Relaxed surfaces of Zn3Ge2S3Se4 (C2221)

Miller indices refer to the conventional cell with roughly a = 35.5 Å, b = 5.5 Å, c = 5.6 Å. A slab's termination, or an adsorbate's site, needn't be the most stable one. Unless it was free, the lattice is the bulk crystal's, which may come from another functional.

A (401) slab (12 Ge, 18 S, 24 Se and 18 Zn atoms), relaxed in r2SCAN with the first 29 atoms held:
72
Lattice="5.5947 0 0 -2.7973 21.0954 0 0 0 28.654" pbc="T T F"
Zn 0 7.396 11.567
Se 1.381 20.132 11.778
S -1.284 14.756 11.923
Se 1.381 9.379 12.068
Zn 2.797 1.019 12.28
Se 4.162 3.023 12.7
Zn 2.797 5.021 13.102
S 1.442 12.953 13.23
S -1.442 18.242 13.221
Se 4.23 6.957 13.566
Ge 0 14.584 13.738
Ge 2.797 19.96 13.671
Zn 2.797 8.89 14.009
Se 1.417 0.662 14.293
S 1.284 16.309 14.327
Se -1.381 10.86 14.361
Zn 0 2.632 14.645
Ge 0 18.033 14.916
Ge 2.797 12.657 14.983
Se 1.433 4.566 15.088
S -1.442 14.376 15.433
S 1.442 19.665 15.424
Zn 0 6.501 15.552
Se 1.364 8.499 15.954
Zn 0 10.503 16.374
Se 4.178 2.143 16.586
S -1.284 17.862 16.731
Se 1.381 12.485 16.876
Zn 2.797 4.126 17.087
Se 1.64 17.209 6.875
Se 1.468 21.046 7.757
Zn 0.396 18.912 7.996
S 1.442 9.899 8.42
S -1.34 15.12 8.387
Se 4.311 3.868 8.596
Zn 3.181 1.77 8.786
Ge 2.849 16.824 8.791
Ge -0.029 11.532 8.971
Se 4.206 7.718 9.511
S 1.309 13.199 9.557
Se -1.367 18.612 9.604
Zn 3.101 5.58 9.652
Zn 2.767 20.572 9.755
Ge 0.035 14.967 10.133
Ge 2.779 9.528 10.176
Se 1.381 1.438 10.311
S 1.542 16.53 10.616
Zn -0.078 3.37 10.666
S -1.464 11.233 10.69
Se 1.307 5.363 11.176
Se 4.111 6.163 17.466
S 1.422 0.348 17.903
Zn 2.728 8.137 18.001
S 1.492 16.122 18.048
Se 4.17 10.087 18.328
Ge 0.008 1.947 18.479
Ge 0.017 17.723 18.565
Zn 2.766 12.045 18.921
Zn 0.313 5.907 18.998
Se -1.4 14.009 19.038
Se 1.422 3.795 19.124
S 1.247 19.469 19.169
Ge 2.673 0.055 19.764
Ge 2.817 15.817 19.843
Zn 0.376 9.742 19.858
Se 1.502 7.65 20.047
S 4.279 1.64 20.237
S -1.384 17.497 20.287
Zn 0.363 13.71 20.64
Se 1.437 11.573 20.887
S 1.445 0.073 21.49
Se 1.606 15.399 21.764

A (401) slab (12 Ge, 18 S, 24 Se and 18 Zn atoms), relaxed in r2SCAN with the first 29 atoms held:
72
Lattice="5.5947 0 0 -2.7973 21.0954 0 0 0 28.654" pbc="T T F"
Zn 0 7.396 11.567
Se 1.381 20.132 11.778
S -1.284 14.756 11.923
Se 1.381 9.379 12.068
Zn 2.797 1.019 12.28
Se 4.162 3.023 12.7
Zn 2.797 5.021 13.102
S 1.442 12.953 13.23
S -1.442 18.242 13.221
Se 4.23 6.957 13.566
Ge 0 14.584 13.738
Ge 2.797 19.96 13.671
Zn 2.797 8.89 14.009
Se 1.417 0.662 14.293
S 1.284 16.309 14.327
Se -1.381 10.86 14.361
Zn 0 2.632 14.645
Ge 0 18.033 14.916
Ge 2.797 12.657 14.983
Se 1.433 4.566 15.088
S -1.442 14.376 15.433
S 1.442 19.665 15.424
Zn 0 6.501 15.552
Se 1.364 8.499 15.954
Zn 0 10.503 16.374
Se 4.178 2.143 16.586
S -1.284 17.862 16.731
Se 1.381 12.485 16.876
Zn 2.797 4.126 17.087
Se 1.642 17.21 6.88
Se 1.469 21.047 7.758
Zn 0.397 18.914 8
S 1.447 9.897 8.416
S -1.337 15.121 8.389
Se 4.309 3.869 8.596
Zn 3.179 1.771 8.785
Ge 2.851 16.822 8.798
Ge -0.035 11.532 8.959
Se 4.206 7.721 9.513
S 1.31 13.194 9.562
Se -1.367 18.613 9.607
Zn 3.1 5.584 9.652
Zn 2.767 20.574 9.755
Ge 0.04 14.961 10.135
Ge 2.778 9.532 10.174
Se 1.381 1.439 10.312
S 1.541 16.531 10.618
Zn -0.08 3.372 10.665
S -1.458 11.227 10.693
Se 1.306 5.363 11.177
Se 4.111 6.164 17.466
S 1.413 0.346 17.927
Zn 2.726 8.137 18
S 1.497 16.127 18.043
Se 4.171 10.087 18.329
Ge -0.001 1.952 18.488
Ge 0.025 17.735 18.558
Zn 2.767 12.043 18.915
Zn 0.311 5.909 18.999
Se -1.395 14.009 19.037
Se 1.419 3.798 19.126
S 1.259 19.48 19.147
Ge 2.687 0.06 19.777
Ge 2.827 15.825 19.832
Zn 0.377 9.744 19.858
Se 1.502 7.653 20.048
S 4.259 1.668 20.238
S -1.368 17.496 20.289
Zn 0.372 13.708 20.633
Se 1.445 11.575 20.887
S 1.494 0.008 21.524
Se 1.61 15.405 21.753

A (011) slab (24 Ge, 36 S, 48 Se and 36 Zn atoms), relaxed in r2SCAN:
144
Lattice="8.0041 0 0 0 35.4374 0 0 0 24.1722" pbc="T T F"
S 5.812 1.793 6.11
S 6.393 16.925 6.094
S 1.68 32.23 6.115
Se 2.096 12.75 6.276
Se 2.068 22.55 6.829
Se 2.18 7.529 6.918
Se 6.083 22.35 6.925
Se 2.148 28.137 6.902
Se 6.096 28.162 6.94
Se 6.13 7.465 7
Se 6.08 13.037 7.105
S 1.929 17.607 7.118
S 2.22 2.272 7.208
S 6.294 33.272 7.241
Ge 4.283 1.432 7.381
Zn 0.298 11.943 7.439
Ge 7.931 16.682 7.378
Ge 4.012 21.591 7.388
Zn 3.876 11.931 7.458
Zn 0.124 27.076 7.526
Ge 0.181 32.138 7.469
Zn 0.197 6.437 7.584
Zn 4.11 6.357 7.643
Zn 4.118 26.989 7.572
S 4.17 19.79 8.613
Zn 6.148 23.745 8.936
Zn 2.158 8.777 9.014
Zn 6.148 8.835 9
Ge 2.161 18.817 8.968
S 0.24 19.95 9.039
Zn 2.108 23.756 8.972
Se 0.126 25.169 9.001
Zn 2.123 29.39 8.984
Zn 6.069 29.425 9.02
Se 4.076 30.896 9.025
S 4.137 0.017 9.055
Ge 2.096 3.423 9.118
Se 0.026 4.559 9.071
Se 0.171 10.216 9.129
Ge 6.144 14.252 9.12
S 4.285 15.494 9.09
Se 4.138 25.149 9.122
S 7.992 0.076 9.213
Se 4.214 4.518 9.202
Se 4.126 10.23 9.158
S 0.075 15.399 9.156
Ge 6.087 34.353 9.179
Se 0.121 30.789 9.369
S 2.3 17.773 10.929
Se 6.147 22.302 10.948
S 2.109 2.245 11.016
Se 2.169 13.066 11.027
Ge 4.187 16.581 11.032
Ge 0.191 21.124 10.95
Se 2.249 22.298 10.982
Se 2.162 27.952 11.031
Se 6.195 27.959 11.033
Se 2.166 7.37 11.089
Se 6.193 7.413 11.07
Zn 0.178 11.62 11.135
S 6.104 17.726 11.107
Zn 0.175 26.513 11.086
Zn 4.184 26.562 11.139
Ge 4.172 31.995 11.113
S 6.034 33.248 11.112
Ge 0.17 1.143 11.159
Zn 0.153 5.942 11.166
Zn 4.198 6.003 11.198
Zn 4.203 11.654 11.157
Se 6.211 13.091 11.186
S 2.305 33.238 11.18
S 6.222 2.223 11.324
S 0.193 19.942 12.848
Zn 2.231 8.844 13.033
S 4.11 15.519 12.992
Ge 6.245 18.862 13.013
Zn 2.217 23.722 12.974
Zn 6.262 23.661 13.007
Zn 6.237 29.338 13.037
Zn 2.212 29.372 13.015
Se 0.204 30.809 12.987
S 0.311 0.007 13.065
Zn 6.239 8.794 13.086
Se 0.219 10.24 13.14
Se 4.253 10.233 13.141
Ge 2.243 14.277 13.06
S 0.381 15.529 13.06
Se 0.222 25.132 13.103
Se 4.249 25.088 13.083
Se 4.245 30.784 13.145
Ge 2.228 34.3 13.14
S 4.115 0.055 13.243
Ge 6.224 3.405 13.222
Se 0.268 4.583 13.224
Se 4.166 4.579 13.191
S 4.306 19.964 13.156
Se 6.294 13.07 14.804
Ge 0.328 16.634 14.993
S 6.427 17.795 14.96
Se 2.201 22.237 14.97
Se 2.289 27.949 15.014
Se 6.244 27.935 15.043
S 6.34 33.118 15.017
S 6.175 2.231 15.133
Se 2.276 7.431 15.051
Se 2.339 13.177 15.147
S 2.278 17.736 15.117
Ge 4.319 21.141 15.054
Se 6.389 22.278 15.101
Ge 0.271 31.971 15.052
S 2.129 33.212 15.082
Ge 4.254 1.099 15.204
Zn 0.267 6.026 15.236
Zn 4.307 6.038 15.201
Se 6.289 7.45 15.171
Zn 0.346 11.707 15.153
Zn 4.291 11.672 15.188
Zn 4.257 26.495 15.159
Zn 0.267 26.554 15.172
S 2.245 2.072 15.56
Zn 2.305 24.076 16.529
Zn 2.297 9.27 16.6
Zn 6.291 9.358 16.647
Zn 6.218 24.155 16.588
Ge 6.234 14.419 16.703
Zn 2.539 29.649 16.714
Zn 6.117 29.662 16.733
Ge 2.403 3.873 16.785
Ge 2.132 19.151 16.792
Ge 6.488 34.401 16.794
S 0.121 15.553 16.931
S 4.195 19.99 16.964
Se 0.335 30.755 17.068
S 4.486 35.326 17.054
Se 0.332 4.631 17.247
Se 0.319 10.444 17.232
Se 0.285 25.184 17.172
Se 4.347 4.831 17.343
Se 4.267 10.419 17.27
Se 4.234 25.248 17.255
Se 4.319 30.469 17.897
S 4.735 14.512 18.057
S 0.603 19.511 18.062
S 0.022 34.644 18.079

A (510) slab (12 Ge, 18 S, 24 Se and 18 Zn atoms), relaxed in r2SCAN:
72
Lattice="5.7241 0 0 0 22.5739 0 0 0 26.4854" pbc="T T F"
Se 1.352 14.568 7.012
S 4.937 0.069 7.067
Se 1.412 10.607 7.331
Se 1.467 6.631 7.744
Zn 0.239 12.634 7.776
S 4.315 20.752 7.896
Zn 0.315 8.688 8.131
Se 1.451 2.745 8.307
S 4.084 16.421 8.578
Zn 0.283 4.829 8.683
Ge 0.087 0.883 8.922
Ge 2.715 14.689 8.861
Ge 3.229 18.45 8.925
Zn 2.728 10.92 9.35
Se 4.196 12.851 9.357
S 1.049 18.197 9.356
Ge 0.096 20.214 9.519
S 1.548 21.878 9.512
Se 4.189 8.921 9.618
Zn 2.747 6.962 9.797
Se 4.186 4.99 10.188
Zn 2.831 2.962 10.368
Se 4.245 1.025 10.7
S 1.47 14.809 10.734
S 4.422 20.031 11.316
Se 1.289 11.163 11.404
Zn 5.638 9.157 11.586
Se 1.354 7.166 11.841
Zn 5.673 5.196 12.166
S 4.233 16.425 12.231
Se 1.396 3.217 12.358
Ge 2.783 14.759 12.53
Zn 5.677 1.241 12.694
Se 1.422 21.872 12.91
S 4.089 13 13.029
Ge 5.635 20.061 13.226
Ge 2.773 11.221 13.26
S 1.227 18.282 13.457
Se 4.284 9.41 13.576
Zn 2.815 7.467 13.791
Ge 5.645 16.523 13.956
Se 4.258 5.491 14.127
Zn 2.811 3.512 14.319
S 1.371 14.857 14.255
Se 4.217 1.542 14.644
Zn 2.776 22.125 14.9
Se 4.151 20.119 15.081
S 1.56 11.251 15.169
Se 1.383 7.684 15.785
S 4.332 16.473 15.752
Zn 5.693 5.746 16.118
Se 1.324 3.718 16.297
Zn 5.609 1.746 16.688
Se 1.327 22.361 16.868
S 4.41 9.404 16.973
Ge 2.959 11.068 16.966
S 3.911 13.085 17.13
Se 1.334 18.431 17.128
Zn 5.59 20.362 17.135
Ge 2.949 7.825 17.564
Ge 0.367 12.832 17.56
Ge 5.577 16.593 17.624
Zn 3.145 3.879 17.802
S 1.222 14.861 17.907
Se 4.313 5.963 18.178
Zn 3.177 0.02 18.355
S 1.452 10.53 18.59
Se 4.329 2.077 18.742
Zn 3.101 18.648 18.71
Se 4.274 20.675 19.154
S 2.075 8.639 19.418
Se 4.214 16.714 19.474

A (111) slab (12 Ge, 18 S, 24 Se and 18 Zn atoms), relaxed in r2SCAN with the first 29 atoms held:
72
Lattice="8.0041 0 0 1.9553 17.8313 0 0 0 26.3867" pbc="T T F"
Ge 6.14 13.532 10.946
S 8.025 14.73 11.028
S 4.255 14.718 11.132
Ge 0.183 0.224 11.456
S 2.129 1.325 11.465
S 6.241 1.299 11.693
Zn 4.185 5.123 12.01
Zn 8.187 5.052 12.002
Se 6.203 6.501 12.134
Se 2.167 6.494 12.196
Zn 8.187 10.688 12.638
Zn 4.185 10.759 12.646
Se 2.149 12.15 12.743
Se 6.221 12.137 12.861
Ge 4.185 15.587 13.191
S 2.264 16.718 13.236
S 6.106 16.7 13.399
Ge 6.232 2.279 13.702
Se 4.171 3.447 13.8
Se 8.293 3.44 13.866
Zn 6.232 7.638 14.307
Zn 2.23 7.724 14.316
Se 4.262 9.091 14.453
Se 8.202 9.087 14.488
Ge 2.23 13.083 14.922
S 4.115 14.281 15.004
S 8.349 14.269 15.108
S 6.223 0.876 15.441
Ge 6.232 17.606 15.432
S 8.178 15.157 7.393
Se 2.064 12.153 7.928
S 3.233 0.944 8.048
Se 2.262 7.119 8.009
Ge 2.33 14.69 7.973
Se 6.266 6.972 8.09
Zn 8.341 5.824 8.514
Zn 4.193 5.869 8.591
Se 6.001 12.625 8.723
Zn 8.1 11.404 9.037
Zn 3.971 11.318 9.072
S 5.564 17.097 9.137
Ge 7.776 16.247 9.313
S 9.786 17.281 9.369
Ge 2.414 2.536 9.647
Se 8.308 3.711 9.596
Se 4.393 3.859 9.869
Zn 2.179 8.03 10.275
Zn 6.208 8.073 10.252
Se 4.159 9.483 10.525
Se 8.198 9.524 10.473
S 2.362 0.878 15.595
Zn 8.26 4.588 16.118
Se 2.279 6.01 16.051
Se 6.224 5.988 16.126
Zn 4.236 4.444 16.163
Se 6.398 11.689 16.426
Zn 8.344 10.244 16.714
Zn 4.356 10.282 16.725
Se 2.352 11.708 16.835
S 6.318 16.26 17.206
Ge 7.942 14.69 17.269
Ge 2.26 1.837 17.692
Ge 2.175 17.234 17.653
Se 8.218 2.956 17.821
Zn 2.322 7.652 17.804
Zn 6.314 7.686 17.819
Se 4.215 3.031 18.088
S 6.863 12.935 18.222
Se 4.307 8.732 18.573
Se 8.332 8.71 18.575
S 9.619 15.185 18.615
S 1.873 0.065 19.053
